Relaxed crystal structures

Ra3Sn2S7 (P21/c), relaxed in r2SCAN+rVV10:
{"group": "P2_1/c", "cell": {"a": 11.348, "b": 6.862, "c": 19.138, "beta": 101.42}, "sites": [["Ra", "4e", 0.0137, 0.2191, 0.1075], ["Ra", "4e", 0.2398, 0.221, 0.8361], ["Ra", "4e", 0.4426, 0.2269, 0.6107], ["Sn", "4e", 0.2244, 0.7036, 0.1946], ["Sn", "4e", 0.2946, 0.7021, 0.5048], ["S", "4e", 0.0474, 0.5722, 0.2277], ["S", "4e", 0.1734, 0.5882, 0.0671], ["S", "4e", 0.1873, 0.1, 0.9926], ["S", "4e", 0.2556, 0.0432, 0.195], ["S", "4e", 0.2662, 0.6853, 0.885], ["S", "4e", 0.4003, 0.5319, 0.2465], ["S", "4e", 0.4961, 0.7253, 0.5626]]}

Sr3Sn2Se7 (P21/c), relaxed in r2SCAN+rVV10:
{"group": "P2_1/c", "cell": {"a": 11.105, "b": 6.865, "c": 18.898, "beta": 100.08}, "sites": [["Sr", "4e", 0.0048, 0.2289, 0.1111], ["Sr", "4e", 0.2419, 0.212, 0.8276], ["Sr", "4e", 0.4461, 0.2059, 0.6108], ["Sn", "4e", 0.2264, 0.7083, 0.1946], ["Sn", "4e", 0.2945, 0.6968, 0.4984], ["Se", "4e", 0.0409, 0.5559, 0.2331], ["Se", "4e", 0.1778, 0.5598, 0.0652], ["Se", "4e", 0.1604, 0.101, 0.975], ["Se", "4e", 0.2502, 0.0695, 0.1848], ["Se", "4e", 0.2673, 0.6555, 0.8745], ["Se", "4e", 0.4186, 0.5347, 0.2487], ["Se", "4e", 0.5112, 0.7362, 0.5559]]}

Ba3Pb2S7 (P21/c), relaxed in r2SCAN+rVV10:
{"group": "P2_1/c", "cell": {"a": 11.142, "b": 6.819, "c": 18.909, "beta": 100.82}, "sites": [["Ba", "4e", 0.0088, 0.2272, 0.1062], ["Ba", "4e", 0.2403, 0.2224, 0.8322], ["Ba", "4e", 0.4412, 0.2156, 0.6101], ["Pb", "4e", 0.2237, 0.7085, 0.1989], ["Pb", "4e", 0.297, 0.6925, 0.5023], ["S", "4e", 0.039, 0.5546, 0.2323], ["S", "4e", 0.1721, 0.5769, 0.0657], ["S", "4e", 0.1736, 0.1115, 0.9848], ["S", "4e", 0.2527, 0.0639, 0.1892], ["S", "4e", 0.2671, 0.681, 0.8768], ["S", "4e", 0.4124, 0.53, 0.2486], ["S", "4e", 0.5093, 0.7321, 0.5593]]}

Ba3Ge2S7 (P21/c), relaxed in r2SCAN+rVV10:
{"group": "P2_1/c", "cell": {"a": 10.929, "b": 6.553, "c": 18.5, "beta": 102.24}, "sites": [["Ba", "4e", 0.0153, 0.2184, 0.1058], ["Ba", "4e", 0.2408, 0.2093, 0.836], ["Ba", "4e", 0.4427, 0.2269, 0.609], ["Ge", "4e", 0.2244, 0.7068, 0.191], ["Ge", "4e", 0.2925, 0.705, 0.5057], ["S", "4e", 0.0531, 0.5878, 0.2227], ["S", "4e", 0.1745, 0.6008, 0.0675], ["S", "4e", 0.194, 0.0935, 0.9938], ["S", "4e", 0.2568, 0.0348, 0.1979], ["S", "4e", 0.2652, 0.6803, 0.8919], ["S", "4e", 0.3935, 0.5425, 0.2429], ["S", "4e", 0.4864, 0.7232, 0.5628]]}

Ba3Ge2Se7 (P21/c), relaxed in r2SCAN+rVV10:
{"group": "P2_1/c", "cell": {"a": 11.362, "b": 6.773, "c": 19.343, "beta": 102.63}, "sites": [["Ba", "4e", 0.0146, 0.2101, 0.106], ["Ba", "4e", 0.2396, 0.2014, 0.8345], ["Ba", "4e", 0.4421, 0.2275, 0.6061], ["Ge", "4e", 0.2237, 0.7065, 0.1897], ["Ge", "4e", 0.2906, 0.7055, 0.5032], ["Se", "4e", 0.0478, 0.5836, 0.2214], ["Se", "4e", 0.1677, 0.599, 0.0649], ["Se", "4e", 0.1912, 0.1038, 0.9918], ["Se", "4e", 0.2617, 0.0435, 0.1985], ["Se", "4e", 0.2635, 0.6809, 0.8868], ["Se", "4e", 0.3984, 0.5382, 0.2421], ["Se", "4e", 0.4892, 0.7282, 0.5625]]}

Sr3Ge2Se7 (P21/c), relaxed in r2SCAN+rVV10:
{"group": "P2_1/c", "cell": {"a": 10.896, "b": 6.66, "c": 18.655, "beta": 101.38}, "sites": [["Sr", "4e", 0.0095, 0.2122, 0.1081], ["Sr", "4e", 0.2411, 0.2081, 0.8307], ["Sr", "4e", 0.4402, 0.2376, 0.6053], ["Ge", "4e", 0.2224, 0.6995, 0.1896], ["Ge", "4e", 0.2899, 0.7101, 0.4999], ["Se", "4e", 0.0444, 0.5637, 0.2262], ["Se", "4e", 0.1632, 0.586, 0.0632], ["Se", "4e", 0.1822, 0.1008, 0.9852], ["Se", "4e", 0.2542, 0.0455, 0.1936], ["Se", "4e", 0.2666, 0.6688, 0.881], ["Se", "4e", 0.4053, 0.5304, 0.2412], ["Se", "4e", 0.4949, 0.7334, 0.5599]]}
